Relaxed structures from a DFT study of Cl substituting for Ni at the Σ7 (321)[-111] symmetric tilt grain boundary in CsCl-type NiAl

They can include metastable forms and reference structures, such as a clean host or a free molecule. Learned potentials proposed many of the starting structures, and made any amorphous part.

A periodic cell (Al102ClNi101), relaxed in r2SCAN with the first 30 atoms held:
204
Lattice="8.267 -6.1864 0 6.6136 6.1864 0 0 0 26.4882" pbc="T T T"
Ni 4.889 -1.065 0.619
Ni 9.85 -1.065 0.619
Al 2.415 -1.02 0.623
Al 7.375 -1.02 0.623
Al 12.336 -1.02 0.623
Ni 6.543 5.121 0.619
Al 7.396 -4.945 1.087
Al 4.09 1.241 1.087
Al 9.05 1.241 1.087
Ni 1.607 1.285 1.193
Ni 6.567 1.285 1.193
Ni 11.527 1.285 1.193
Al 2.444 1.019 24.663
Al 7.404 1.019 24.663
Al 12.364 1.019 24.663
Ni 3.351 -1.249 24.97
Al 5.839 -1.201 24.968
Ni 8.311 -1.249 24.97
Al 10.8 -1.201 24.968
Ni 13.272 -1.249 24.97
Al 7.493 4.985 24.968
Ni 8.145 -5.233 25.117
Ni 4.839 0.953 25.117
Ni 9.799 0.953 25.117
Ni 6.596 -3.211 26.038
Al 9.125 -3.242 26.006
Al 5.818 2.944 26.006
Al 10.779 2.944 26.006
Ni 3.29 2.975 26.038
Ni 8.25 2.975 26.038
Al 3.998 -2.752 2.127
Ni 6.433 -2.787 2.054
Al 8.96 -2.751 2.123
Ni 11.394 -2.786 2.062
Al 5.656 3.434 2.131
Ni 8.09 3.399 2.065
Al 0.777 -0.516 2.79
Ni 3.27 -0.486 2.773
Al 5.736 -0.512 2.789
Ni 8.231 -0.477 2.767
Al 10.696 -0.511 2.787
Ni 13.192 -0.48 2.765
Ni 8.155 -4.527 3.506
Al 2.383 1.656 3.538
Ni 4.848 1.658 3.517
Al 7.344 1.66 3.547
Ni 9.813 1.661 3.518
Al 12.302 1.66 3.536
Ni 4.898 -2.317 4.336
Al 7.357 -2.305 4.292
Ni 9.85 -2.311 4.332
Al 12.319 -2.306 4.3
Ni 6.553 3.872 4.349
Al 9.015 3.877 4.313
Ni 1.599 -0.11 5.057
Al 4.074 -0.111 5.077
Ni 6.559 -0.108 5.058
Al 9.032 -0.098 5.066
Ni 11.519 -0.097 5.05
Al 13.993 -0.104 5.063
Ni 6.553 -4.083 5.823
Al 9.028 -4.098 5.811
Ni 3.247 2.09 5.829
Al 5.719 2.086 5.833
Al 10.682 2.099 5.841
Ni 8.203 2.102 5.852
Ni 3.263 -1.892 6.61
Al 5.74 -1.881 6.602
Ni 8.231 -1.899 6.567
Al 10.703 -1.877 6.58
Ni 4.918 4.303 6.577
Al 7.401 4.31 6.625
Ni 8.18 -5.848 7.336
Al 2.405 0.311 7.331
Al 7.373 0.315 7.335
Ni 9.838 0.326 7.347
Al 12.328 0.337 7.326
Ni 4.878 0.303 7.372
Al 7.395 -3.648 8.113
Ni 9.872 -3.645 8.102
Al 4.089 2.517 8.105
Ni 6.565 2.533 8.13
Al 9.048 2.525 8.136
Ni 4.92 -3.604 8.166
Ni 11.565 -1.472 8.83
Ni 6.623 -1.473 8.86
Al 9.081 -1.456 8.883
Al 5.788 4.755 8.879
Al 4.123 -1.429 8.958
Ni 8.295 4.73 8.952
Al 9.006 -5.442 9.57
Ni 3.169 0.74 9.588
Al 5.705 0.689 9.609
Ni 8.159 0.671 9.618
Al 10.667 0.743 9.57
Ni 13.117 0.778 9.586
Ni 8.266 -3.173 10.411
Al 10.749 -3.195 10.387
Ni 4.99 2.999 10.362
Al 7.47 2.965 10.391
Ni 9.923 3.008 10.428
Al 5.774 -3.1 10.484
Al 12.398 -1.03 11.102
Ni 9.967 -1.04 11.186
Ni 6.709 5.132 11.193
Al 7.451 -1.06 11.333
Al 2.539 -1.032 11.422
Ni 1.572 1.207 11.734
Al 4.101 1.191 11.721
Ni 6.614 1.153 11.722
Ni 11.529 1.203 11.72
Al 7.412 -5.034 11.753
Al 9.09 1.15 11.773
Ni 5.082 -0.974 11.883
Al 5.865 3.167 12.611
Ni 11.559 -2.971 12.748
Al 9.126 -2.824 12.729
Al 4.109 -2.959 12.762
Ni 6.703 -2.939 12.802
Ni 8.247 3.261 12.775
Cl 12.843 -1.278 13.652
Ni 8.341 -4.94 13.91
Al 7.503 1.043 13.899
Al 2.543 1.102 13.874
Ni 5.03 1.145 13.877
Ni 10.005 1.106 13.946
Al 12.429 1.21 13.923
Al 5.802 -1.211 14.331
Al 7.517 5.063 14.316
Ni 3.353 -1.229 14.386
Ni 8.236 -1.267 14.535
Al 10.625 -1.19 14.513
Ni 8.382 2.871 15.305
Al 9.207 -3.365 15.433
Ni 6.759 -3.349 15.398
Ni 3.403 2.731 15.447
Al 5.896 2.752 15.425
Al 10.822 2.839 15.425
Ni 1.679 0.54 16.026
Ni 6.633 0.482 16.049
Al 4.181 0.514 16.052
Al 9.105 0.573 16.096
Ni 11.563 0.617 16.126
Al 14.095 0.562 16.071
Al 2.575 -1.614 16.806
Ni 5.075 -1.628 16.812
Ni 10.056 -1.624 16.843
Al 12.497 -1.625 16.839
Ni 6.736 4.565 16.768
Al 7.54 -1.628 16.879
Al 5.859 -3.835 17.63
Al 2.542 2.315 17.638
Ni 5.01 2.324 17.64
Al 7.509 2.329 17.584
Ni 9.977 2.345 17.639
Ni 8.322 -3.849 17.654
Ni 3.384 0.111 18.336
Ni 13.293 0.125 18.328
Al 0.898 0.116 18.355
Al 5.859 0.121 18.367
Ni 8.34 0.126 18.361
Al 10.814 0.128 18.395
Al 4.213 -2.076 19.136
Ni 11.655 -2.093 19.142
Al 5.871 4.11 19.116
Ni 8.349 4.089 19.095
Ni 6.691 -2.088 19.162
Al 9.175 -2.077 19.152
Al 7.494 -4.309 19.915
Ni 9.955 -4.296 19.897
Al 4.187 1.876 19.908
Ni 6.655 1.902 19.876
Al 9.148 1.887 19.911
Ni 11.622 1.903 19.907
Al 2.581 -0.333 20.605
Al 7.544 -0.32 20.621
Al 12.508 -0.326 20.611
Ni 5.077 -0.319 20.668
Ni 10.038 -0.308 20.679
Ni 6.731 5.871 20.661
Al 5.862 -2.534 21.427
Al 10.822 -2.538 21.416
Ni 5.039 3.615 21.445
Al 7.517 3.653 21.4
Ni 8.343 -2.575 21.467
Ni 9.997 3.615 21.46
Al 9.124 -4.779 22.237
Ni 6.602 -4.743 22.18
Ni 3.296 1.441 22.171
Al 5.817 1.416 22.227
Al 10.777 1.414 22.241
Ni 8.256 1.452 22.172
Ni 1.835 -0.767 22.855
Ni 6.795 -0.756 22.86
Ni 11.754 -0.764 22.855
Al 4.256 -0.705 22.893
Al 9.216 -0.705 22.896
Al 5.91 5.474 22.887
Al 7.475 -3.121 23.742
Ni 4.99 -3.024 23.673
Ni 9.951 -3.023 23.668
Al 4.17 3.066 23.735
Al 9.127 3.067 23.741
Ni 6.645 3.166 23.662

A periodic cell (Al102ClNi101), relaxed in r2SCAN with the first 30 atoms held:
204
Lattice="8.267 -6.1864 0 6.6136 6.1864 0 0 0 26.4882" pbc="T T T"
Ni 4.889 -1.065 0.619
Ni 9.85 -1.065 0.619
Al 2.415 -1.02 0.623
Al 7.375 -1.02 0.623
Al 12.336 -1.02 0.623
Ni 6.543 5.121 0.619
Al 7.396 -4.945 1.087
Al 4.09 1.241 1.087
Al 9.05 1.241 1.087
Ni 1.607 1.285 1.193
Ni 6.567 1.285 1.193
Ni 11.527 1.285 1.193
Al 2.444 1.019 24.663
Al 7.404 1.019 24.663
Al 12.364 1.019 24.663
Ni 3.351 -1.249 24.97
Al 5.839 -1.201 24.968
Ni 8.311 -1.249 24.97
Al 10.8 -1.201 24.968
Ni 13.272 -1.249 24.97
Al 7.493 4.985 24.968
Ni 8.145 -5.233 25.117
Ni 4.839 0.953 25.117
Ni 9.799 0.953 25.117
Ni 6.596 -3.211 26.038
Al 9.125 -3.242 26.006
Al 5.818 2.944 26.006
Al 10.779 2.944 26.006
Ni 3.29 2.975 26.038
Ni 8.25 2.975 26.038
Al 3.996 -2.751 2.134
Ni 6.429 -2.788 2.057
Al 8.952 -2.752 2.12
Ni 11.387 -2.787 2.054
Al 5.652 3.435 2.128
Ni 8.086 3.398 2.071
Al 0.772 -0.516 2.789
Ni 3.266 -0.485 2.772
Al 5.731 -0.515 2.792
Ni 8.227 -0.482 2.772
Al 10.691 -0.508 2.784
Ni 13.187 -0.474 2.76
Ni 8.151 -4.525 3.507
Al 2.375 1.657 3.535
Ni 4.841 1.657 3.511
Ni 9.804 1.661 3.523
Al 12.295 1.663 3.541
Al 7.337 1.656 3.55
Al 7.348 -2.306 4.299
Ni 9.843 -2.311 4.321
Al 12.306 -2.304 4.288
Ni 6.535 3.871 4.349
Al 9.005 3.878 4.319
Ni 4.888 -2.315 4.354
Ni 11.503 -0.095 5.046
Ni 1.584 -0.1 5.055
Al 4.06 -0.109 5.075
Ni 6.548 -0.117 5.064
Al 9.022 -0.101 5.078
Al 13.978 -0.1 5.058
Ni 6.539 -4.079 5.832
Al 9.016 -4.087 5.821
Ni 3.229 2.098 5.82
Al 5.705 2.077 5.824
Al 10.667 2.094 5.849
Ni 8.194 2.094 5.857
Ni 3.253 -1.883 6.618
Al 5.73 -1.882 6.637
Ni 8.21 -1.896 6.577
Al 10.681 -1.875 6.571
Ni 4.905 4.285 6.557
Al 7.39 4.31 6.607
Ni 8.166 -5.846 7.323
Al 2.39 0.329 7.329
Al 7.349 0.305 7.336
Al 12.312 0.33 7.318
Ni 4.853 0.308 7.365
Ni 9.82 0.317 7.384
Al 7.368 -3.651 8.12
Ni 9.852 -3.604 8.134
Al 4.063 2.518 8.103
Ni 6.549 2.526 8.118
Al 9.038 2.524 8.142
Ni 4.899 -3.634 8.171
Ni 11.555 -1.476 8.799
Al 5.75 4.731 8.829
Al 9.063 -1.428 8.92
Ni 8.276 4.722 8.897
Ni 6.621 -1.456 8.954
Al 4.113 -1.427 8.97
Al 8.997 -5.438 9.541
Al 5.675 0.721 9.586
Ni 8.113 0.722 9.593
Al 10.646 0.697 9.628
Ni 13.092 0.696 9.592
Ni 3.154 0.756 9.591
Al 5.78 -3.166 10.435
Ni 8.25 -3.176 10.382
Ni 4.938 3.007 10.377
Al 7.442 2.981 10.403
Ni 9.927 3.011 10.431
Al 10.697 -3.108 10.451
Ni 6.608 5.156 11.023
Al 12.31 -1.057 11.166
Al 2.443 -1.056 11.389
Al 7.559 -1.062 11.437
Ni 5.078 -1.038 11.477
Al 7.417 -4.998 11.708
Al 4.08 1.138 11.725
Ni 6.576 1.133 11.708
Ni 1.57 1.187 11.706
Al 9.072 1.187 11.747
Ni 11.562 1.224 11.755
Ni 10.108 -0.939 12.097
Al 5.801 3.162 12.621
Al 4.11 -2.902 12.744
Ni 6.642 -2.973 12.764
Al 9.094 -2.961 12.755
Ni 11.595 -3.027 12.754
Ni 8.252 3.24 12.801
Cl 13.782 -0.815 13.669
Ni 8.359 -4.969 13.938
Ni 10.015 1.05 13.914
Al 2.533 1.064 13.876
Al 7.509 1.052 13.874
Ni 5.02 1.18 13.884
Al 12.391 1.231 13.937
Al 5.841 -1.185 14.265
Ni 8.302 -1.266 14.414
Al 10.801 -1.269 14.429
Ni 3.416 -1.225 14.437
Al 7.661 4.939 14.543
Ni 6.78 -3.355 15.369
Al 9.226 -3.368 15.441
Ni 3.453 2.784 15.388
Al 5.91 2.776 15.435
Ni 8.401 2.786 15.352
Al 10.83 2.823 15.412
Ni 6.658 0.502 16.021
Ni 1.699 0.544 16.066
Al 4.201 0.534 16.059
Al 9.143 0.527 16.07
Ni 11.601 0.582 16.102
Al 7.518 -5.572 16.178
Al 2.611 -1.634 16.841
Ni 5.106 -1.623 16.774
Al 7.564 -1.619 16.823
Ni 10.077 -1.619 16.816
Al 12.531 -1.616 16.806
Ni 6.766 4.548 16.862
Al 5.873 -3.83 17.617
Al 2.571 2.333 17.62
Ni 5.029 2.339 17.646
Al 7.528 2.308 17.605
Ni 9.994 2.319 17.631
Ni 8.349 -3.812 17.68
Ni 3.394 0.124 18.334
Al 5.873 0.118 18.349
Al 0.914 0.131 18.387
Ni 8.353 0.114 18.351
Al 10.826 0.122 18.385
Ni 13.286 0.115 18.362
Al 4.231 -2.076 19.121
Ni 6.714 -2.081 19.137
Al 9.195 -2.066 19.148
Ni 11.671 -2.086 19.133
Al 5.879 4.108 19.146
Ni 8.356 4.088 19.112
Al 7.503 -4.303 19.917
Ni 9.975 -4.278 19.899
Al 4.197 1.88 19.91
Ni 6.661 1.893 19.883
Al 9.158 1.88 19.907
Ni 11.631 1.902 19.891
Al 2.591 -0.328 20.608
Al 7.551 -0.323 20.617
Al 12.511 -0.325 20.625
Ni 5.087 -0.318 20.655
Ni 10.046 -0.311 20.678
Ni 6.736 5.877 20.677
Al 5.869 -2.533 21.413
Al 10.834 -2.533 21.418
Ni 10.001 3.616 21.441
Al 7.524 3.652 21.408
Ni 8.353 -2.571 21.466
Ni 5.047 3.612 21.46
Al 9.132 -4.774 22.237
Ni 6.611 -4.739 22.179
Ni 3.303 1.444 22.173
Al 5.822 1.409 22.231
Ni 8.261 1.448 22.174
Al 10.784 1.419 22.233
Ni 1.84 -0.764 22.857
Ni 6.799 -0.763 22.858
Ni 11.757 -0.761 22.859
Al 4.26 -0.711 22.886
Al 9.221 -0.702 22.897
Al 5.914 5.479 22.894
Al 7.478 -3.119 23.742
Ni 4.996 -3.021 23.667
Ni 9.954 -3.02 23.669
Al 4.172 3.065 23.74
Al 9.133 3.069 23.736
Ni 6.649 3.165 23.665

A slab (Al102ClNi101), relaxed in r2SCAN with the first 30 atoms held:
204
Lattice="8.267 -6.1864 0 6.6136 6.1864 0 0 0 38.38" pbc="T T F"
Al 2.469 1.008 17.353
Al 7.429 1.008 17.353
Al 12.389 1.008 17.353
Ni 3.372 -1.266 17.664
Ni 8.333 -1.266 17.664
Ni 13.293 -1.266 17.664
Al 5.861 -1.213 17.665
Al 10.822 -1.213 17.665
Al 7.515 4.973 17.665
Ni 8.164 -5.253 17.869
Ni 4.858 0.933 17.869
Ni 9.818 0.933 17.869
Al 9.157 -3.253 18.703
Ni 6.627 -3.219 18.742
Al 5.85 2.933 18.703
Al 10.81 2.933 18.703
Ni 3.32 2.967 18.742
Ni 8.281 2.967 18.742
Ni 4.914 -1.077 19.807
Ni 9.875 -1.077 19.807
Al 2.439 -1.022 19.806
Al 7.399 -1.022 19.806
Al 12.36 -1.022 19.806
Ni 6.568 5.109 19.807
Al 7.417 -4.951 20.29
Al 4.11 1.235 20.29
Al 9.071 1.235 20.29
Ni 1.628 1.28 20.394
Ni 6.588 1.28 20.394
Ni 11.548 1.28 20.394
Al 2.546 0.943 6.488
Al 7.506 0.943 6.488
Al 12.466 0.943 6.488
Ni 8.287 -5.303 6.647
Ni 4.98 0.883 6.647
Ni 9.941 0.883 6.647
Al 5.888 -1.257 7.114
Al 10.848 -1.257 7.114
Al 7.541 4.929 7.114
Ni 3.403 -1.179 7.312
Ni 8.363 -1.179 7.312
Ni 13.323 -1.179 7.312
Al 9.189 -3.422 7.82
Al 5.882 2.764 7.82
Al 10.842 2.765 7.821
Ni 6.74 -3.413 7.937
Ni 3.433 2.773 7.937
Ni 8.393 2.773 7.937
Al 4.208 0.541 8.791
Al 9.168 0.541 8.791
Al 14.128 0.541 8.791
Ni 1.719 0.553 8.775
Ni 6.68 0.553 8.776
Ni 11.64 0.553 8.775
Al 2.571 -1.677 9.488
Ni 5.059 -1.708 9.463
Al 7.531 -1.677 9.488
Ni 10.019 -1.708 9.463
Al 12.491 -1.677 9.488
Ni 6.712 4.478 9.463
Al 5.895 -3.88 10.235
Al 2.588 2.306 10.235
Al 7.549 2.306 10.235
Ni 8.39 -3.879 10.258
Ni 5.083 2.308 10.258
Ni 10.044 2.308 10.258
Al 0.907 0.08 11.031
Ni 3.385 0.081 11.032
Al 5.867 0.08 11.031
Ni 8.345 0.081 11.032
Al 10.827 0.08 11.031
Ni 13.305 0.081 11.031
Al 4.228 -2.114 11.799
Ni 6.704 -2.129 11.773
Al 9.188 -2.114 11.799
Ni 11.664 -2.129 11.772
Al 5.881 4.072 11.799
Ni 8.358 4.058 11.773
Ni 9.999 -4.316 12.544
Ni 6.692 1.87 12.544
Ni 11.652 1.87 12.544
Al 7.527 -4.33 12.554
Al 4.22 1.856 12.554
Al 9.18 1.856 12.554
Al 2.591 -0.36 13.29
Al 7.552 -0.36 13.29
Al 12.512 -0.36 13.29
Ni 5.079 -0.336 13.335
Ni 10.04 -0.336 13.335
Ni 6.733 5.85 13.336
Al 5.884 -2.558 14.078
Ni 8.365 -2.602 14.128
Al 10.845 -2.558 14.078
Ni 5.058 3.585 14.127
Al 7.538 3.629 14.078
Ni 10.018 3.585 14.127
Ni 6.634 -4.76 14.834
Ni 3.327 1.426 14.835
Ni 8.287 1.427 14.834
Al 9.156 -4.796 14.897
Al 5.85 1.391 14.897
Al 10.81 1.391 14.897
Ni 1.854 -0.791 15.54
Ni 6.814 -0.79 15.54
Ni 11.774 -0.791 15.539
Al 4.277 -0.73 15.575
Al 9.237 -0.729 15.575
Al 5.93 5.457 15.575
Ni 5.027 -3.039 16.346
Ni 9.986 -3.038 16.346
Ni 6.68 3.148 16.346
Al 7.508 -3.149 16.428
Al 4.201 3.037 16.428
Al 9.162 3.037 16.428
Al 4.009 -2.75 21.325
Ni 6.447 -2.782 21.258
Al 8.97 -2.752 21.33
Ni 11.407 -2.782 21.265
Al 5.661 3.437 21.327
Ni 8.099 3.407 21.259
Al 0.785 -0.501 21.993
Ni 3.281 -0.477 21.968
Al 5.745 -0.503 21.99
Ni 8.239 -0.479 21.968
Al 10.706 -0.506 21.993
Ni 13.201 -0.481 21.968
Ni 8.156 -4.517 22.734
Ni 4.848 1.671 22.723
Al 7.342 1.67 22.748
Ni 9.809 1.67 22.719
Al 2.382 1.669 22.759
Al 12.303 1.667 22.752
Ni 4.892 -2.287 23.536
Al 7.354 -2.291 23.515
Al 12.314 -2.29 23.521
Ni 6.545 3.897 23.543
Al 9.007 3.9 23.514
Ni 9.85 -2.29 23.553
Ni 1.586 -0.086 24.292
Al 4.059 -0.079 24.29
Ni 6.546 -0.083 24.279
Al 9.02 -0.08 24.288
Ni 11.506 -0.09 24.287
Al 13.977 -0.085 24.295
Al 5.695 2.121 25.04
Ni 8.176 2.126 25.046
Al 10.653 2.12 25.028
Ni 6.522 -4.065 25.053
Al 9.006 -4.067 25.053
Ni 3.224 2.124 25.068
Al 10.672 -1.853 25.843
Ni 3.227 -1.846 25.811
Al 5.709 -1.844 25.821
Ni 8.194 -1.849 25.811
Ni 4.881 4.325 25.826
Al 7.361 4.337 25.832
Ni 8.168 -5.828 26.596
Al 2.391 0.361 26.588
Ni 4.866 0.367 26.592
Al 7.351 0.362 26.578
Ni 9.82 0.364 26.586
Al 12.307 0.35 26.587
Ni 4.846 -3.614 27.314
Al 7.342 -3.621 27.324
Ni 6.504 2.561 27.347
Al 8.994 2.568 27.327
Ni 9.832 -3.62 27.381
Al 4.04 2.568 27.383
Al 4.057 -1.392 28.131
Ni 6.551 -1.397 28.114
Al 9.017 -1.404 28.124
Al 5.705 4.777 28.13
Ni 8.196 4.783 28.141
Ni 11.499 -1.423 28.158
Al 8.991 -5.392 28.875
Ni 3.204 0.787 28.891
Al 5.686 0.804 28.876
Ni 8.17 0.783 28.885
Al 10.654 0.807 28.858
Ni 13.149 0.778 28.877
Al 5.691 -3.177 29.563
Ni 8.165 -3.161 29.572
Al 7.361 3.008 29.582
Ni 9.83 3.022 29.578
Al 10.691 -3.153 29.739
Ni 4.894 3.062 29.707
Ni 4.907 -0.944 30.427
Ni 9.831 -0.929 30.383
Ni 6.533 5.21 30.424
Al 2.397 -0.951 30.55
Al 12.289 -0.956 30.508
Al 7.343 -0.934 30.545
Ni 1.522 1.251 31.039
Ni 11.486 1.269 31.033
Ni 6.497 1.319 31.057
Al 4.025 1.233 31.177
Al 7.337 -5.005 31.265
Al 9.013 1.184 31.261
Ni 6.459 -2.842 31.704
Ni 8.191 3.333 31.704
Al 8.96 -2.777 31.817
Al 4.047 -2.789 31.871
Al 5.816 3.448 32.006
Cl 4.727 3.792 33.812

A slab (Al102ClNi101), relaxed in r2SCAN with the first 30 atoms held:
204
Lattice="8.267 -6.1864 0 6.6136 6.1864 0 0 0 38.38" pbc="T T F"
Al 2.469 1.008 17.353
Al 7.429 1.008 17.353
Al 12.389 1.008 17.353
Ni 3.372 -1.266 17.664
Ni 8.333 -1.266 17.664
Ni 13.293 -1.266 17.664
Al 5.861 -1.213 17.665
Al 10.822 -1.213 17.665
Al 7.515 4.973 17.665
Ni 8.164 -5.253 17.869
Ni 4.858 0.933 17.869
Ni 9.818 0.933 17.869
Al 9.157 -3.253 18.703
Ni 6.627 -3.219 18.742
Al 5.85 2.933 18.703
Al 10.81 2.933 18.703
Ni 3.32 2.967 18.742
Ni 8.281 2.967 18.742
Ni 4.914 -1.077 19.807
Ni 9.875 -1.077 19.807
Al 2.439 -1.022 19.806
Al 7.399 -1.022 19.806
Al 12.36 -1.022 19.806
Ni 6.568 5.109 19.807
Al 7.417 -4.951 20.29
Al 4.11 1.235 20.29
Al 9.071 1.235 20.29
Ni 1.628 1.28 20.394
Ni 6.588 1.28 20.394
Ni 11.548 1.28 20.394
Cl 3.576 -0.192 5.071
Al 7.653 0.937 6.507
Al 12.476 0.924 6.497
Al 2.464 1.079 6.51
Ni 10.012 0.86 6.649
Ni 8.269 -5.296 6.68
Al 10.843 -1.288 7.113
Al 5.932 -1.263 7.21
Al 7.478 4.92 7.159
Ni 3.409 -1.218 7.266
Ni 8.348 -1.176 7.3
Ni 13.299 -1.206 7.336
Al 5.831 2.74 7.843
Al 10.821 2.753 7.836
Al 9.149 -3.399 7.856
Ni 8.332 2.747 7.92
Ni 6.726 -3.439 7.96
Ni 3.384 2.789 7.996
Ni 1.759 0.551 8.729
Al 4.237 0.569 8.666
Ni 6.687 0.572 8.719
Al 9.185 0.535 8.802
Al 14.132 0.522 8.817
Ni 11.646 0.551 8.787
Ni 5.03 -1.678 9.419
Al 2.563 -1.69 9.454
Al 7.527 -1.677 9.507
Ni 10.007 -1.7 9.473
Al 12.486 -1.673 9.52
Ni 6.704 4.464 9.496
Al 5.886 -3.866 10.243
Ni 5.071 2.285 10.245
Al 7.546 2.292 10.239
Ni 8.391 -3.887 10.269
Al 2.582 2.299 10.253
Ni 10.034 2.301 10.263
Al 0.923 0.077 11.02
Ni 3.403 0.075 10.978
Al 5.875 0.075 11.005
Ni 8.363 0.068 11.042
Al 10.835 0.082 11.045
Ni 13.311 0.088 11.051
Al 4.233 -2.112 11.783
Ni 6.711 -2.123 11.793
Al 9.192 -2.121 11.809
Ni 11.668 -2.133 11.8
Al 5.882 4.062 11.802
Ni 8.363 4.055 11.763
Al 4.222 1.842 12.543
Ni 6.692 1.857 12.538
Al 7.531 -4.328 12.563
Ni 10.001 -4.323 12.55
Al 9.184 1.854 12.557
Ni 11.66 1.876 12.554
Al 2.601 -0.362 13.27
Al 7.557 -0.361 13.294
Al 12.517 -0.359 13.298
Ni 5.088 -0.344 13.33
Ni 10.045 -0.339 13.346
Ni 6.74 5.849 13.332
Al 5.886 -2.558 14.083
Ni 8.368 -2.603 14.141
Al 10.844 -2.562 14.086
Ni 5.055 3.579 14.123
Al 7.538 3.625 14.07
Ni 10.02 3.589 14.118
Ni 6.634 -4.761 14.842
Ni 3.328 1.421 14.821
Ni 8.286 1.427 14.834
Al 9.158 -4.801 14.902
Al 5.849 1.388 14.893
Al 10.809 1.394 14.899
Ni 1.856 -0.797 15.53
Ni 6.816 -0.793 15.542
Ni 11.772 -0.789 15.54
Al 4.277 -0.729 15.572
Al 9.238 -0.726 15.58
Al 5.931 5.452 15.572
Ni 5.025 -3.037 16.348
Ni 9.983 -3.039 16.348
Ni 6.678 3.149 16.341
Al 7.508 -3.151 16.432
Al 4.2 3.033 16.427
Al 9.16 3.039 16.426
Al 4.008 -2.75 21.327
Ni 6.446 -2.78 21.261
Al 8.968 -2.751 21.327
Ni 11.406 -2.78 21.26
Al 5.662 3.436 21.327
Ni 8.1 3.407 21.261
Al 0.785 -0.502 21.992
Ni 3.281 -0.479 21.967
Al 5.745 -0.502 21.992
Ni 8.241 -0.479 21.967
Al 10.705 -0.502 21.992
Ni 13.201 -0.479 21.967
Ni 8.153 -4.515 22.727
Ni 4.846 1.671 22.727
Ni 9.807 1.671 22.727
Al 2.381 1.669 22.752
Al 7.341 1.668 22.752
Al 12.302 1.669 22.752
Ni 4.891 -2.286 23.544
Al 7.354 -2.288 23.516
Ni 9.851 -2.286 23.543
Al 12.314 -2.288 23.515
Ni 6.544 3.9 23.543
Al 9.007 3.899 23.516
Ni 1.59 -0.087 24.286
Al 4.061 -0.08 24.293
Ni 6.55 -0.087 24.287
Al 9.021 -0.08 24.293
Ni 11.51 -0.087 24.286
Al 13.981 -0.08 24.293
Al 9 -4.068 25.035
Al 5.693 2.118 25.035
Al 10.654 2.118 25.035
Ni 6.523 -4.063 25.052
Ni 3.216 2.123 25.052
Ni 8.176 2.123 25.052
Ni 3.231 -1.85 25.814
Al 5.712 -1.847 25.832
Ni 8.192 -1.849 25.815
Al 10.672 -1.846 25.832
Ni 4.885 4.337 25.814
Al 7.365 4.34 25.832
Ni 8.176 -5.825 26.602
Al 2.396 0.36 26.588
Ni 4.869 0.362 26.602
Al 7.356 0.36 26.588
Ni 9.83 0.362 26.602
Al 12.316 0.36 26.588
Ni 4.846 -3.622 27.324
Al 7.336 -3.621 27.339
Ni 9.806 -3.622 27.324
Al 4.03 2.565 27.34
Ni 6.499 2.565 27.324
Al 8.99 2.565 27.339
Al 4.061 -1.402 28.136
Ni 6.554 -1.397 28.136
Al 9.022 -1.401 28.136
Ni 11.514 -1.397 28.135
Al 5.715 4.785 28.136
Ni 8.207 4.789 28.135
Al 9.004 -5.382 28.884
Ni 3.229 0.773 28.905
Al 5.698 0.805 28.884
Ni 8.189 0.773 28.905
Al 10.658 0.804 28.884
Ni 13.149 0.773 28.905
Al 5.677 -3.171 29.576
Ni 8.151 -3.157 29.598
Al 10.637 -3.171 29.576
Ni 4.844 3.03 29.598
Al 7.331 3.016 29.576
Ni 9.804 3.03 29.598
Ni 4.91 -0.939 30.438
Ni 9.87 -0.939 30.438
Ni 6.563 5.247 30.438
Al 2.399 -0.943 30.556
Al 7.359 -0.943 30.557
Al 12.32 -0.943 30.556
Ni 1.573 1.298 31.058
Ni 6.533 1.298 31.058
Ni 11.493 1.298 31.058
Al 7.365 -4.97 31.259
Al 4.059 1.216 31.259
Al 9.019 1.216 31.259
Ni 6.456 -2.831 31.722
Ni 11.416 -2.831 31.721
Ni 8.109 3.356 31.722
Al 4.022 -2.768 31.887
Al 8.982 -2.768 31.887
Al 5.675 3.419 31.887
